Relaxed surfaces of Fe5Si3 (P63/mcm)

Miller indices refer to the conventional cell with roughly a = 6.7 Å, c = 4.7 Å. A slab's termination, or an adsorbate's site, needn't be the most stable one. Unless it was free, the lattice is the bulk crystal's, which may come from another functional.

A (0001) slab (40 Fe and 24 Si atoms), relaxed in RPBE:
64
Lattice="6.8027 0 0 0 11.6238 0 0 0 23.5954" pbc="T T F"
Fe 0.005 3.889 7.148
Fe 3.407 9.701 7.148
Si 5.387 2.328 8.144
Si 2.066 3.467 8.147
Si 1.985 8.14 8.144
Si 5.467 9.279 8.147
Si 2.761 0.054 8.16
Si 6.162 5.866 8.16
Fe 5.216 0.002 8.526
Fe 0.745 1.276 8.549
Fe 4.205 4.545 8.509
Fe 1.815 5.814 8.526
Fe 4.146 7.088 8.549
Fe 0.803 10.356 8.509
Fe 3.38 1.953 9.271
Fe 6.781 7.765 9.271
Fe 6.797 3.864 9.435
Fe 3.396 9.675 9.435
Si 4.079 0 10.64
Fe 5.978 1.405 10.639
Si 4.765 3.485 10.627
Fe 2.595 4.398 10.618
Si 0.677 5.812 10.64
Fe 2.577 7.217 10.639
Si 1.364 9.297 10.627
Fe 5.996 10.21 10.618
Fe 1.678 0.006 10.652
Si 1.366 2.326 10.654
Fe 5.079 5.818 10.652
Si 4.768 8.138 10.654
Fe 3.41 1.948 11.749
Fe 0.008 7.76 11.749
Fe 6.794 3.863 11.847
Fe 3.393 9.675 11.847
Si 2.035 3.486 12.941
Fe 1.724 5.806 12.943
Si 5.436 9.298 12.941
Fe 5.125 11.617 12.943
Si 2.724 0 12.955
Fe 0.806 1.414 12.977
Si 5.439 2.327 12.968
Fe 4.226 4.407 12.956
Si 6.125 5.812 12.955
Fe 4.208 7.226 12.977
Si 2.038 8.139 12.968
Fe 0.824 10.219 12.956
Fe 3.407 1.948 14.16
Fe 0.006 7.76 14.16
Fe 0.021 3.859 14.324
Fe 3.423 9.67 14.324
Fe 2.656 4.536 15.047
Fe 6.058 10.348 15.047
Fe 5.999 1.267 15.086
Fe 4.988 5.81 15.069
Fe 2.598 7.079 15.086
Fe 1.586 11.622 15.069
Si 1.335 2.345 15.448
Si 0.641 5.758 15.435
Si 4.737 8.157 15.448
Si 4.042 11.569 15.435
Si 4.817 3.484 15.451
Si 1.416 9.295 15.451
Fe 3.396 1.923 16.447
Fe 6.797 7.734 16.447

A (0001) slab with H added as an adsorbate (40 Fe, 1 H and 24 Si atoms, net moment 1.2 μB), relaxed in RPBE with the first 34 atoms held:
65
Lattice="6.8027 0 0 0 11.6238 0 0 0 23.5954" pbc="T T F"
Fe 0.005 3.889 5.898
Fe 3.407 9.701 5.898
Si 2.761 0.054 6.91
Si 5.387 2.328 6.894
Si 2.066 3.467 6.897
Si 6.162 5.866 6.91
Si 1.985 8.14 6.894
Si 5.467 9.279 6.897
Fe 5.216 0.002 7.276
Fe 0.745 1.276 7.299
Fe 4.205 4.545 7.259
Fe 1.815 5.814 7.276
Fe 4.146 7.088 7.299
Fe 0.803 10.356 7.259
Fe 3.38 1.953 8.021
Fe 6.781 7.765 8.021
Fe 6.797 3.864 8.185
Fe 3.396 9.675 8.185
Fe 1.678 0.006 9.402
Si 4.079 0 9.39
Fe 5.978 1.405 9.389
Si 1.366 2.326 9.404
Si 4.765 3.485 9.377
Fe 2.595 4.398 9.368
Si 0.677 5.812 9.39
Fe 5.079 5.818 9.402
Fe 2.577 7.217 9.389
Si 4.768 8.138 9.404
Si 1.364 9.297 9.377
Fe 5.996 10.21 9.368
Fe 3.41 1.948 10.499
Fe 0.008 7.76 10.499
Fe 6.794 3.863 10.597
Fe 3.393 9.675 10.597
Fe 0.809 1.416 11.715
Si 5.444 2.317 11.738
Si 2.037 3.491 11.686
Fe 4.231 4.401 11.709
Fe 1.721 5.806 11.695
Si 6.123 5.811 11.699
Fe 4.212 7.228 11.726
Si 2.039 8.137 11.713
Si 5.437 9.31 11.713
Fe 0.821 10.217 11.698
Si 2.712 11.62 11.722
Fe 5.115 11.62 11.692
Fe 3.398 1.952 12.903
Fe 0.002 7.753 12.904
Fe 0.013 3.866 13.069
Fe 3.403 9.663 13.067
Fe 2.65 4.533 13.794
Fe 4.982 5.825 13.813
Fe 2.617 7.072 13.835
Fe 1.603 0.012 13.878
Fe 6.009 1.322 13.889
Fe 6.04 10.264 13.855
Si 4.08 11.572 14.104
Si 1.355 2.365 14.157
Si 4.81 3.49 14.201
Si 0.646 5.758 14.184
Si 4.744 8.18 14.213
Si 1.401 9.294 14.154
H 0.029 11.594 14.657
Fe 3.404 1.901 15.184
Fe 0.007 7.732 15.202
